Relaxed structures from a DFT study of a neutral C atom on N's site in H-covered GaN(0001)

They can include metastable forms and reference structures, such as a clean host or a free molecule. Learned potentials proposed many of the starting structures, and made any amorphous part.

A slab (B3CF9Ga60H18N59, net moment 1 μB), relaxed in r2SCAN+rVV10 with the first 45 atoms held:
150
Lattice="11.0051 0 0 -5.5026 9.5307 0 0 0 27.5" pbc="T T F"
F 0.544 0.077 6
F 2.546 1.078 6
F 7.915 2.021 6
F 6.047 3.254 6
F 8.049 4.255 6
F 2.412 5.198 6
F 0.545 6.431 6
F 2.546 7.432 6
F -3.091 8.375 6
B 1.834 0 6.457
B 7.337 3.177 6.457
B 1.834 6.354 6.457
H 7.337 0 6.987
H -0.917 1.588 6.987
H 4.586 1.588 6.987
H 1.834 3.177 6.987
H -0.917 4.765 6.987
H 4.585 4.765 6.987
H -3.668 6.354 6.987
H -0.917 7.942 6.987
H 4.585 7.942 6.987
N 1.834 0 7.997
N 7.337 0 7.997
N -0.917 1.588 7.997
N 4.586 1.588 7.997
N 1.834 3.177 7.997
N 7.337 3.177 7.997
N -0.917 4.765 7.997
N 4.585 4.765 7.997
N -3.668 6.354 7.997
N 1.834 6.354 7.997
N -0.917 7.942 7.997
N 4.585 7.942 7.997
Ga 3.668 0 8.635
Ga 9.171 0 8.635
Ga 0.917 1.588 8.635
Ga 6.42 1.588 8.635
Ga -1.834 3.177 8.635
Ga 3.668 3.177 8.635
Ga 0.917 4.765 8.635
Ga 6.42 4.765 8.635
Ga -1.834 6.354 8.635
Ga 3.668 6.354 8.635
Ga -4.585 7.942 8.635
Ga 0.917 7.942 8.635
N 3.675 0 10.576
N 9.172 0.001 10.571
N 0.913 1.594 10.578
N 6.417 1.584 10.577
N -1.827 3.177 10.578
N 3.669 3.178 10.569
N 0.914 4.761 10.579
N 6.416 4.77 10.578
N -1.833 6.353 10.57
N 3.674 6.355 10.578
N 0.914 7.947 10.578
N 6.415 7.937 10.578
Ga 1.834 0 11.213
Ga 7.335 0 11.226
Ga -0.917 1.591 11.233
Ga 4.586 1.586 11.228
Ga 1.833 3.177 11.226
Ga 7.338 3.177 11.215
Ga -0.916 4.762 11.232
Ga 4.585 4.768 11.231
Ga 1.835 6.354 11.216
Ga 7.335 6.353 11.226
Ga -0.916 7.944 11.229
Ga 4.585 7.94 11.232
N 1.834 0.001 13.159
N 7.337 0.001 13.164
N -0.918 1.59 13.176
N 4.583 1.587 13.166
N 1.837 3.176 13.164
N 7.34 3.178 13.164
N -0.917 4.763 13.175
N 4.584 4.768 13.172
N -3.667 6.353 13.163
N 1.836 6.355 13.167
N -0.917 7.941 13.168
N 4.581 7.943 13.175
Ga 9.164 0.002 13.816
Ga 0.922 1.589 13.813
Ga 6.418 1.589 13.809
Ga 3.669 3.175 13.813
Ga 9.169 3.177 13.828
Ga 0.923 4.762 13.811
Ga 6.422 4.766 13.811
Ga -1.836 6.354 13.812
Ga 3.666 6.354 13.828
Ga -4.583 7.942 13.807
Ga 0.918 7.946 13.813
Ga -1.837 9.529 13.82
N 6.419 1.59 15.743
N 3.67 3.177 15.745
N -1.839 6.35 15.747
N 6.42 7.937 15.744
N 9.159 0.006 15.756
N 0.927 1.593 15.755
N -1.832 3.177 15.788
N 0.928 4.759 15.753
N 6.422 4.769 15.751
N 3.667 6.356 15.788
N 0.918 7.953 15.755
N -1.838 9.524 15.762
Ga 7.325 0.016 16.444
Ga -0.896 1.565 16.396
Ga 4.594 1.603 16.43
Ga 1.853 3.175 16.443
Ga 7.306 3.175 16.4
Ga 4.6 4.739 16.399
Ga -0.896 4.791 16.389
Ga -3.669 6.354 16.434
Ga 1.803 6.36 16.396
Ga -0.912 7.923 16.395
Ga 4.599 7.973 16.389
Ga -3.687 9.524 16.396
N -0.878 4.785 18.349
N -3.665 6.359 18.345
N -0.917 7.892 18.349
N 4.585 7.985 18.348
N 7.31 0.033 18.365
N -0.89 1.572 18.36
C 4.601 1.597 18.428
N 1.878 3.17 18.364
N 7.344 3.206 18.36
N 4.608 4.784 18.359
N 1.807 6.368 18.359
N -3.71 9.505 18.35
Ga -1.806 3.185 18.629
Ga 3.662 6.382 18.628
Ga -1.851 9.5 18.692
Ga 9.152 0.018 19.117
Ga 0.956 1.595 19.111
Ga 0.943 4.757 19.117
Ga 6.445 4.807 19.11
Ga -1.857 6.343 19.106
Ga 6.422 7.917 19.107
Ga 0.904 7.979 19.11
Ga 6.501 1.637 19.204
Ga 3.67 3.271 19.198
H 9.169 0.003 20.663
H 0.943 1.582 20.658
H 6.629 1.669 20.745
H 3.647 3.376 20.741
H 0.928 4.763 20.662
H 6.418 4.763 20.656
H -1.839 6.318 20.654
H 6.393 7.92 20.655
H 0.899 7.959 20.658

A slab (B3CF9Ga60H18N59, net moment 1 μB), relaxed in r2SCAN+rVV10 with the first 45 atoms held:
150
Lattice="11.0051 0 0 -5.5026 9.5307 0 0 0 27.5" pbc="T T F"
F 0.544 0.077 6
F 2.546 1.078 6
F 7.915 2.021 6
F 6.047 3.254 6
F 8.049 4.255 6
F 2.412 5.198 6
F 0.545 6.431 6
F 2.546 7.432 6
F -3.091 8.375 6
B 1.834 0 6.457
B 7.337 3.177 6.457
B 1.834 6.354 6.457
H 7.337 0 6.987
H -0.917 1.588 6.987
H 4.586 1.588 6.987
H 1.834 3.177 6.987
H -0.917 4.765 6.987
H 4.585 4.765 6.987
H -3.668 6.354 6.987
H -0.917 7.942 6.987
H 4.585 7.942 6.987
N 1.834 0 7.997
N 7.337 0 7.997
N -0.917 1.588 7.997
N 4.586 1.588 7.997
N 1.834 3.177 7.997
N 7.337 3.177 7.997
N -0.917 4.765 7.997
N 4.585 4.765 7.997
N -3.668 6.354 7.997
N 1.834 6.354 7.997
N -0.917 7.942 7.997
N 4.585 7.942 7.997
Ga 3.668 0 8.635
Ga 9.171 0 8.635
Ga 0.917 1.588 8.635
Ga 6.42 1.588 8.635
Ga -1.834 3.177 8.635
Ga 3.668 3.177 8.635
Ga 0.917 4.765 8.635
Ga 6.42 4.765 8.635
Ga -1.834 6.354 8.635
Ga 3.668 6.354 8.635
Ga -4.585 7.942 8.635
Ga 0.917 7.942 8.635
N 3.676 0 10.577
N 9.172 -0.001 10.57
N 0.913 1.593 10.578
N 6.416 1.584 10.578
N -1.828 3.178 10.577
N 3.67 3.177 10.57
N 0.913 4.761 10.578
N 6.415 4.77 10.578
N -1.833 6.354 10.57
N 3.675 6.354 10.577
N 0.913 7.947 10.578
N 6.416 7.937 10.578
Ga 1.837 -0.001 11.213
Ga 7.335 0 11.227
Ga -0.918 1.591 11.229
Ga 4.586 1.586 11.231
Ga 1.833 3.178 11.225
Ga 7.338 3.177 11.215
Ga -0.917 4.763 11.23
Ga 4.585 4.768 11.232
Ga 1.836 6.354 11.215
Ga 7.335 6.353 11.227
Ga -0.917 7.945 11.232
Ga 4.585 7.939 11.231
N 7.337 0 13.165
N 4.584 1.587 13.171
N 10.084 1.591 13.17
N 1.836 3.178 13.162
N 7.34 3.178 13.165
N -0.919 4.765 13.171
N 4.583 4.767 13.173
N -3.667 6.353 13.165
N 1.838 6.354 13.164
N -0.918 7.944 13.174
N 4.583 7.939 13.173
N -3.663 9.529 13.161
Ga 3.669 0.002 13.827
Ga 9.168 0 13.811
Ga 0.92 1.589 13.799
Ga 6.422 1.588 13.81
Ga -1.835 3.179 13.827
Ga 3.665 3.176 13.816
Ga 0.919 4.764 13.81
Ga 6.42 4.766 13.812
Ga -1.837 6.354 13.815
Ga 3.665 6.351 13.831
Ga -4.583 7.941 13.806
Ga 0.92 7.942 13.812
N 9.167 0 15.748
N 0.916 1.586 15.733
N 6.425 1.585 15.748
N 3.664 3.175 15.749
N 0.918 4.762 15.745
N -4.583 7.939 15.745
N 3.67 0.004 15.789
N -1.831 3.181 15.788
N 6.42 4.77 15.751
N -1.84 6.356 15.75
N 3.667 6.35 15.791
N 0.922 7.945 15.75
Ga 1.806 0.001 16.383
Ga 7.338 0 16.436
Ga -0.901 1.565 16.383
Ga 4.605 1.62 16.408
Ga 7.309 3.178 16.397
Ga 4.597 4.734 16.407
Ga -0.898 4.798 16.407
Ga 1.801 6.348 16.407
Ga -3.669 6.355 16.436
Ga -0.901 7.919 16.396
Ga 4.6 7.965 16.392
Ga 1.823 3.161 16.454
N 1.816 0.009 18.35
N 7.355 0.005 18.345
N -0.895 1.577 18.35
N -3.673 6.37 18.345
N 4.64 1.599 18.365
N 7.321 3.182 18.354
C 1.896 3.284 18.415
N -0.933 4.818 18.365
N 4.619 4.756 18.368
N 1.811 6.382 18.367
N -0.903 7.93 18.353
N 4.6 7.966 18.351
Ga 3.683 0.013 18.628
Ga -1.827 3.195 18.628
Ga 3.668 6.352 18.633
Ga 0.905 1.56 19.109
Ga 6.459 1.568 19.119
Ga 6.451 4.794 19.117
Ga -1.87 6.376 19.117
Ga 6.426 7.915 19.107
Ga 0.928 7.985 19.116
Ga 3.644 9.522 19.106
Ga 3.706 3.163 19.193
Ga 0.891 4.794 19.189
H 9.206 0.014 20.652
H 6.486 1.585 20.664
H 0.974 1.681 20.656
H 3.967 3.149 20.72
H 6.464 4.782 20.663
H 0.747 5.013 20.717
H -1.87 6.407 20.663
H -4.591 7.977 20.653
H 0.911 7.991 20.662

A slab (B3CF9Ga60H18N59, net moment 1 μB), relaxed in r2SCAN+rVV10 with the first 45 atoms held:
150
Lattice="11.0051 0 0 -5.5026 9.5307 0 0 0 27.5" pbc="T T F"
F 0.544 0.077 6
F 2.546 1.078 6
F 7.915 2.021 6
F 6.047 3.254 6
F 8.049 4.255 6
F 2.412 5.198 6
F 0.545 6.431 6
F 2.546 7.432 6
F -3.091 8.375 6
B 1.834 0 6.457
B 7.337 3.177 6.457
B 1.834 6.354 6.457
H 7.337 0 6.987
H -0.917 1.588 6.987
H 4.586 1.588 6.987
H 1.834 3.177 6.987
H -0.917 4.765 6.987
H 4.585 4.765 6.987
H -3.668 6.354 6.987
H -0.917 7.942 6.987
H 4.585 7.942 6.987
N 1.834 0 7.997
N 7.337 0 7.997
N -0.917 1.588 7.997
N 4.586 1.588 7.997
N 1.834 3.177 7.997
N 7.337 3.177 7.997
N -0.917 4.765 7.997
N 4.585 4.765 7.997
N -3.668 6.354 7.997
N 1.834 6.354 7.997
N -0.917 7.942 7.997
N 4.585 7.942 7.997
Ga 3.668 0 8.635
Ga 9.171 0 8.635
Ga 0.917 1.588 8.635
Ga 6.42 1.588 8.635
Ga -1.834 3.177 8.635
Ga 3.668 3.177 8.635
Ga 0.917 4.765 8.635
Ga 6.42 4.765 8.635
Ga -1.834 6.354 8.635
Ga 3.668 6.354 8.635
Ga -4.585 7.942 8.635
Ga 0.917 7.942 8.635
N 0.911 1.589 10.575
N 6.419 1.584 10.577
N -1.828 3.178 10.579
N 3.669 3.176 10.567
N 0.912 4.766 10.575
N 6.416 4.77 10.579
N -1.835 6.355 10.571
N 3.676 6.355 10.577
N 0.914 7.948 10.58
N 6.417 7.937 10.58
N -1.827 9.528 10.575
N 3.67 9.53 10.571
Ga 1.838 -0.001 11.217
Ga 7.336 0.001 11.229
Ga -0.918 1.591 11.231
Ga 4.587 1.583 11.226
Ga 1.827 3.178 11.211
Ga 7.337 3.178 11.22
Ga -0.918 4.765 11.231
Ga 4.584 4.767 11.23
Ga 1.839 6.356 11.218
Ga 7.334 6.353 11.231
Ga -0.916 7.945 11.234
Ga 4.587 7.939 11.235
N 1.816 3.18 13.137
N 1.845 0.002 13.169
N 7.342 0.002 13.168
N 4.589 1.581 13.159
N 10.085 1.591 13.174
N 7.338 3.179 13.172
N -0.92 4.767 13.173
N 4.582 4.767 13.17
N -3.669 6.353 13.171
N 1.845 6.356 13.169
N -0.914 7.942 13.176
N 4.589 7.941 13.178
Ga 3.678 0.003 13.836
Ga 9.171 0 13.817
Ga 0.922 1.593 13.8
Ga 6.42 1.588 13.818
Ga -1.836 3.18 13.827
Ga 3.637 3.166 13.809
Ga 0.92 4.769 13.801
Ga 6.414 4.766 13.823
Ga -1.837 6.356 13.816
Ga 3.676 6.351 13.842
Ga -4.577 7.945 13.816
Ga 0.926 7.945 13.815
N 0.934 1.601 15.745
N 0.916 4.785 15.745
N 9.187 0.011 15.754
N 6.459 1.572 15.759
N -1.826 3.185 15.789
C 3.722 3.18 15.768
N 6.434 4.783 15.766
N -1.833 6.357 15.754
N 3.69 6.39 15.802
N 0.937 7.95 15.755
N -4.565 7.951 15.757
N -1.809 9.51 15.796
Ga 1.836 0.01 16.398
Ga -0.895 1.574 16.396
Ga 4.631 1.604 16.424
Ga 1.804 3.207 16.433
Ga 7.311 3.181 16.407
Ga -0.904 4.8 16.398
Ga 1.831 6.365 16.402
Ga -0.883 7.912 16.404
Ga 4.622 7.987 16.409
Ga 4.604 4.769 16.455
Ga -3.656 6.368 16.453
Ga 1.858 9.528 16.451
N 1.873 3.188 18.343
N 1.84 0.007 18.358
N 7.37 0.004 18.363
N -0.873 1.58 18.353
N 4.64 1.596 18.405
N 7.336 3.185 18.366
N -0.876 4.791 18.357
N 4.635 4.779 18.423
N -3.639 6.364 18.364
N 1.838 6.365 18.362
N -0.876 7.92 18.364
N 4.627 7.981 18.368
Ga -1.811 3.185 18.636
Ga 3.694 6.378 18.668
Ga -1.803 9.529 18.653
Ga 9.177 0.013 19.12
Ga 0.962 1.61 19.1
Ga 6.472 1.568 19.138
Ga 3.687 3.181 19.124
Ga 0.96 4.762 19.105
Ga 6.474 4.799 19.145
Ga -1.83 6.359 19.12
Ga -4.544 7.931 19.12
Ga 0.955 7.973 19.12
H 0.96 1.625 20.648
H 9.213 0.029 20.667
H 6.504 1.604 20.685
H 3.668 3.174 20.672
H 0.957 4.748 20.653
H 6.512 4.763 20.691
H -1.796 6.349 20.667
H 0.943 7.944 20.667
H -4.552 7.962 20.667

A slab (B3CF9Ga60H18N59, net moment 1 μB), relaxed in r2SCAN+rVV10 with the first 45 atoms held:
150
Lattice="11.0051 0 0 -5.5026 9.5307 0 0 0 27.5" pbc="T T F"
F 0.544 0.077 6
F 2.546 1.078 6
F 7.915 2.021 6
F 6.047 3.254 6
F 8.049 4.255 6
F 2.412 5.198 6
F 0.545 6.431 6
F 2.546 7.432 6
F -3.091 8.375 6
B 1.834 0 6.457
B 7.337 3.177 6.457
B 1.834 6.354 6.457
H 7.337 0 6.987
H -0.917 1.588 6.987
H 4.586 1.588 6.987
H 1.834 3.177 6.987
H -0.917 4.765 6.987
H 4.585 4.765 6.987
H -3.668 6.354 6.987
H -0.917 7.942 6.987
H 4.585 7.942 6.987
N 1.834 0 7.997
N 7.337 0 7.997
N -0.917 1.588 7.997
N 4.586 1.588 7.997
N 1.834 3.177 7.997
N 7.337 3.177 7.997
N -0.917 4.765 7.997
N 4.585 4.765 7.997
N -3.668 6.354 7.997
N 1.834 6.354 7.997
N -0.917 7.942 7.997
N 4.585 7.942 7.997
Ga 3.668 0 8.635
Ga 9.171 0 8.635
Ga 0.917 1.588 8.635
Ga 6.42 1.588 8.635
Ga -1.834 3.177 8.635
Ga 3.668 3.177 8.635
Ga 0.917 4.765 8.635
Ga 6.42 4.765 8.635
Ga -1.834 6.354 8.635
Ga 3.668 6.354 8.635
Ga -4.585 7.942 8.635
Ga 0.917 7.942 8.635
N 3.674 0.001 10.573
N 9.172 0 10.572
N 0.911 1.596 10.576
N 6.42 1.583 10.576
N -1.827 3.178 10.579
N 3.668 3.179 10.569
N 0.914 4.76 10.581
N 6.416 4.77 10.581
N -1.834 6.353 10.57
N 3.674 6.353 10.579
N 0.915 7.947 10.578
N 6.414 7.934 10.576
Ga 1.832 -0.001 11.207
Ga 7.336 0 11.228
Ga -0.917 1.591 11.233
Ga 4.588 1.587 11.223
Ga 1.833 3.175 11.229
Ga 7.339 3.177 11.215
Ga -0.917 4.764 11.233
Ga 4.585 4.767 11.233
Ga -3.67 6.354 11.229
Ga 1.835 6.354 11.216
Ga -0.917 7.947 11.226
Ga 4.585 7.939 11.232
N -3.677 9.528 13.143
N 4.592 1.593 13.154
N 10.085 1.589 13.177
N 1.838 3.172 13.17
N 7.342 3.178 13.166
N -0.917 4.767 13.179
N 4.585 4.764 13.178
N -3.665 6.355 13.17
N 1.836 6.352 13.169
N -0.916 7.942 13.162
N 4.581 7.938 13.175
N 1.835 9.529 13.17
Ga 3.66 0.008 13.834
Ga 0.922 1.579 13.812
Ga 6.422 1.588 13.811
Ga -1.834 3.178 13.827
Ga 3.672 3.166 13.815
Ga 0.923 4.759 13.812
Ga 6.425 4.767 13.812
Ga -1.833 6.363 13.816
Ga 3.667 6.351 13.827
Ga -4.583 7.945 13.813
Ga 0.914 7.943 13.812
Ga 3.665 9.529 13.817
C 3.647 0.01 15.804
N 0.909 1.586 15.755
N 6.464 1.598 15.753
N -1.824 3.184 15.788
N 3.676 3.159 15.758
N 0.928 4.75 15.755
N 6.43 4.769 15.754
N 3.665 6.337 15.788
N -1.833 6.362 15.761
N 0.936 7.937 15.757
N 6.39 7.915 15.754
N 3.665 9.525 15.757
Ga 4.661 1.611 16.429
Ga 10.1 1.56 16.405
Ga 1.843 3.154 16.448
Ga 7.326 3.188 16.407
Ga 4.611 4.734 16.405
Ga -0.889 4.785 16.407
Ga 1.815 6.336 16.407
Ga 4.587 7.956 16.406
Ga -3.722 9.5 16.42
Ga 7.345 0 16.45
Ga -3.671 6.359 16.451
Ga -0.861 7.89 16.454
N 4.615 1.619 18.39
N 10.096 1.566 18.362
N 1.836 3.169 18.359
N 7.316 3.177 18.366
N 4.599 4.741 18.361
N -0.903 4.786 18.363
N 1.809 6.349 18.365
N -3.668 6.353 18.362
N -0.895 7.909 18.399
N 4.591 7.957 18.365
N -3.723 9.523 18.396
N 1.834 9.528 18.362
Ga 3.654 0.005 18.585
Ga -1.833 3.175 18.644
Ga 3.668 6.348 18.644
Ga 0.922 1.609 19.133
Ga 6.443 1.565 19.137
Ga 3.643 3.177 19.127
Ga 0.932 4.737 19.119
Ga 6.433 4.785 19.12
Ga -1.865 6.345 19.133
Ga 6.423 7.912 19.139
Ga 0.941 7.963 19.138
Ga 3.644 9.527 19.121
H 9.18 0 20.667
H 0.886 1.624 20.68
H 6.464 1.589 20.684
H 3.659 3.199 20.674
H 0.915 4.765 20.665
H 6.413 4.757 20.667
H -1.845 6.325 20.68
H 0.953 7.937 20.684
H 6.385 7.893 20.685

A slab (B3CF9Ga60H18N59, net moment 1 μB), relaxed in r2SCAN+rVV10 with the first 45 atoms held:
150
Lattice="11.0051 0 0 -5.5026 9.5307 0 0 0 27.5" pbc="T T F"
F 0.544 0.077 6
F 2.546 1.078 6
F 7.915 2.021 6
F 6.047 3.254 6
F 8.049 4.255 6
F 2.412 5.198 6
F 0.545 6.431 6
F 2.546 7.432 6
F -3.091 8.375 6
B 1.834 0 6.457
B 7.337 3.177 6.457
B 1.834 6.354 6.457
H 7.337 0 6.987
H -0.917 1.588 6.987
H 4.586 1.588 6.987
H 1.834 3.177 6.987
H -0.917 4.765 6.987
H 4.585 4.765 6.987
H -3.668 6.354 6.987
H -0.917 7.942 6.987
H 4.585 7.942 6.987
N 1.834 0 7.997
N 7.337 0 7.997
N -0.917 1.588 7.997
N 4.586 1.588 7.997
N 1.834 3.177 7.997
N 7.337 3.177 7.997
N -0.917 4.765 7.997
N 4.585 4.765 7.997
N -3.668 6.354 7.997
N 1.834 6.354 7.997
N -0.917 7.942 7.997
N 4.585 7.942 7.997
Ga 3.668 0 8.635
Ga 9.171 0 8.635
Ga 0.917 1.588 8.635
Ga 6.42 1.588 8.635
Ga -1.834 3.177 8.635
Ga 3.668 3.177 8.635
Ga 0.917 4.765 8.635
Ga 6.42 4.765 8.635
Ga -1.834 6.354 8.635
Ga 3.668 6.354 8.635
Ga -4.585 7.942 8.635
Ga 0.917 7.942 8.635
N 0.914 1.588 10.583
N 6.429 1.582 10.562
N -1.824 3.176 10.58
N 3.658 3.189 10.553
N 0.911 4.761 10.581
N 6.415 4.765 10.584
N -1.835 6.356 10.576
N 3.673 6.352 10.582
N 0.91 7.947 10.584
N 6.417 7.934 10.582
N -1.832 9.529 10.57
N 3.671 9.527 10.573
Ga 7.334 0.002 11.231
Ga -0.917 1.587 11.234
Ga 4.589 1.605 11.227
Ga 1.83 3.175 11.225
Ga 7.34 3.167 11.221
Ga -0.919 4.763 11.233
Ga 4.581 4.76 11.229
Ga 7.333 6.348 11.23
Ga 1.832 6.354 11.217
Ga 4.586 7.936 11.233
Ga -0.922 7.954 11.238
Ga -3.663 9.527 11.225
C 4.609 1.556 13.175
N 10.085 1.579 13.18
N 1.803 3.176 13.169
N 7.364 3.171 13.173
N 4.576 4.741 13.179
N -0.923 4.767 13.179
N 1.83 6.347 13.172
N 7.331 6.337 13.173
N -0.928 7.947 13.188
N 4.582 7.917 13.179
N -3.692 9.506 13.178
N 1.862 9.508 13.173
Ga 0.911 1.573 13.819
Ga 6.439 1.568 13.828
Ga -1.828 3.169 13.837
Ga 3.612 3.172 13.836
Ga 6.422 4.739 13.817
Ga 0.905 4.767 13.821
Ga -1.849 6.346 13.828
Ga 3.656 6.341 13.836
Ga 0.917 7.945 13.821
Ga 6.412 7.917 13.824
Ga 3.675 9.514 13.826
Ga -1.876 9.527 13.884
N 0.919 1.574 15.761
N 6.447 1.567 15.783
N 3.657 3.161 15.77
N 9.177 3.163 15.798
N 0.921 4.746 15.76
N 6.425 4.751 15.759
N -1.839 6.337 15.764
N 3.668 6.334 15.793
N 0.921 7.932 15.762
N 6.421 7.917 15.764
N -1.848 9.5 15.839
N 3.67 9.511 15.765
Ga 10.102 1.547 16.412
Ga 4.613 1.592 16.401
Ga 7.316 3.161 16.417
Ga 4.606 4.724 16.407
Ga -0.901 4.774 16.412
Ga 1.805 6.338 16.41
Ga -0.898 7.893 16.421
Ga 4.601 7.947 16.412
Ga -3.711 9.511 16.428
Ga 1.825 3.157 16.459
Ga 7.336 6.336 16.456
Ga 1.842 9.512 16.463
N 10.101 1.549 18.37
N 4.602 1.592 18.364
N 1.834 3.157 18.367
N 7.317 3.162 18.377
N 4.6 4.725 18.364
N -0.902 4.769 18.369
N 1.811 6.335 18.367
N 7.338 6.336 18.366
N -0.901 7.9 18.378
N 4.599 7.942 18.37
N -3.698 9.512 18.383
N 1.838 9.508 18.374
Ga 9.175 3.16 18.65
Ga 3.669 6.333 18.644
Ga -1.834 9.513 18.636
Ga 6.434 1.548 19.125
Ga 0.928 1.593 19.134
Ga 3.647 3.156 19.12
Ga 0.932 4.726 19.125
Ga 6.434 4.77 19.127
Ga -1.858 6.334 19.129
Ga 0.933 7.944 19.133
Ga 6.432 7.898 19.132
Ga 3.646 9.511 19.129
H 0.908 1.581 20.681
H 6.416 1.573 20.672
H 3.674 3.16 20.667
H 0.92 4.751 20.672
H 6.406 4.752 20.673
H -1.835 6.325 20.676
H 0.925 7.909 20.68
H 6.412 7.914 20.679
H 3.686 9.511 20.676

A slab (B3CF9Ga60H18N59, net moment 1 μB), relaxed in r2SCAN+rVV10 with the first 45 atoms held:
150
Lattice="11.0051 0 0 -5.5026 9.5307 0 0 0 27.5" pbc="T T F"
F 0.544 0.077 6
F 2.546 1.078 6
F 7.915 2.021 6
F 6.047 3.254 6
F 8.049 4.255 6
F 2.412 5.198 6
F 0.545 6.431 6
F 2.546 7.432 6
F -3.091 8.375 6
B 1.834 0 6.457
B 7.337 3.177 6.457
B 1.834 6.354 6.457
H 7.337 0 6.987
H -0.917 1.588 6.987
H 4.586 1.588 6.987
H 1.834 3.177 6.987
H -0.917 4.765 6.987
H 4.585 4.765 6.987
H -3.668 6.354 6.987
H -0.917 7.942 6.987
H 4.585 7.942 6.987
N 1.834 0 7.997
N 7.337 0 7.997
N -0.917 1.588 7.997
N 4.586 1.588 7.997
N 1.834 3.177 7.997
N 7.337 3.177 7.997
N -0.917 4.765 7.997
N 4.585 4.765 7.997
N -3.668 6.354 7.997
N 1.834 6.354 7.997
N -0.917 7.942 7.997
N 4.585 7.942 7.997
Ga 3.668 0 8.635
Ga 9.171 0 8.635
Ga 0.917 1.588 8.635
Ga 6.42 1.588 8.635
Ga -1.834 3.177 8.635
Ga 3.668 3.177 8.635
Ga 0.917 4.765 8.635
Ga 6.42 4.765 8.635
Ga -1.834 6.354 8.635
Ga 3.668 6.354 8.635
Ga -4.585 7.942 8.635
Ga 0.917 7.942 8.635
N 3.672 0.005 10.583
N 9.168 -0.001 10.573
N 0.902 1.584 10.56
N 6.418 1.584 10.582
N -1.828 3.18 10.583
N 3.684 3.179 10.551
N 0.909 4.764 10.569
N 6.418 4.774 10.581
N -1.833 6.356 10.575
N 3.672 6.354 10.583
N 0.911 7.945 10.584
N 6.414 7.94 10.584
Ga 1.829 0.01 11.215
Ga 7.333 -0.001 11.229
Ga -0.919 1.592 11.234
Ga 4.584 1.596 11.236
Ga 1.84 3.165 11.222
Ga 7.338 3.18 11.218
Ga -0.913 4.764 11.237
Ga 4.585 4.766 11.236
Ga 1.831 6.345 11.219
Ga -3.67 6.358 11.229
Ga 4.581 7.94 11.234
Ga -0.921 7.95 11.235
N 1.824 0.023 13.173
N 4.596 1.596 13.183
N 10.045 1.581 13.18
C 1.856 3.178 13.16
N 7.336 3.186 13.172
N -0.937 4.777 13.186
N 4.615 4.791 13.181
N 1.829 6.345 13.178
N -3.666 6.375 13.171
N 4.574 7.946 13.181
N -0.929 7.957 13.183
N 1.825 9.525 13.171
Ga 3.659 0.026 13.835
Ga 0.862 1.606 13.838
Ga 6.424 1.594 13.821
Ga 3.679 3.21 13.834
Ga 9.159 3.182 13.837
Ga 6.433 4.781 13.822
Ga -1.846 6.373 13.829
Ga 3.666 6.351 13.837
Ga 0.905 7.948 13.823
Ga 6.41 7.952 13.821
Ga 3.647 9.525 13.828
Ga 0.885 4.772 13.868
N 3.665 0.012 15.797
N 9.16 0.006 15.766
N 0.904 1.595 15.779
N 6.425 1.591 15.761
N -1.838 3.186 15.8
N 3.681 3.19 15.786
N 0.906 4.781 15.795
N 6.426 4.782 15.764
N -1.843 6.364 15.767
N 3.666 6.361 15.799
N -4.586 7.948 15.759
N 0.916 7.954 15.762
Ga 1.803 0.008 16.412
Ga 4.604 1.623 16.415
Ga 10.09 1.572 16.422
Ga 7.305 3.186 16.412
Ga -0.917 4.799 16.427
Ga 4.606 4.753 16.421
Ga 1.807 6.369 16.423
Ga -0.906 7.929 16.41
Ga 4.597 7.975 16.411
Ga 7.333 0.008 16.457
Ga 1.84 3.183 16.451
Ga -3.671 6.365 16.457
N 1.808 0.009 18.371
N 7.333 0.008 18.367
N 4.598 1.616 18.375
N 10.093 1.577 18.38
N 1.833 3.186 18.365
N 7.307 3.186 18.371
N -0.912 4.795 18.383
N 4.599 4.758 18.38
N -3.671 6.365 18.367
N 1.81 6.365 18.379
N -0.907 7.93 18.368
N 4.596 7.974 18.369
Ga 3.666 0.009 18.649
Ga 9.164 3.185 18.659
Ga 3.668 6.365 18.655
Ga 9.141 0.006 19.129
Ga 0.928 1.621 19.126
Ga 6.431 1.575 19.129
Ga 3.642 3.186 19.126
Ga 0.929 4.75 19.128
Ga 6.433 4.798 19.131
Ga -1.864 6.367 19.131
Ga -4.576 7.931 19.127
Ga 0.925 7.975 19.13
H 0.916 1.593 20.673
H 6.425 1.601 20.676
H 3.67 3.184 20.673
H 0.916 4.774 20.675
H 6.432 4.772 20.678
H -1.836 6.378 20.677
H -4.593 7.955 20.674
H 0.904 7.954 20.676
H 3.665 9.529 20.676
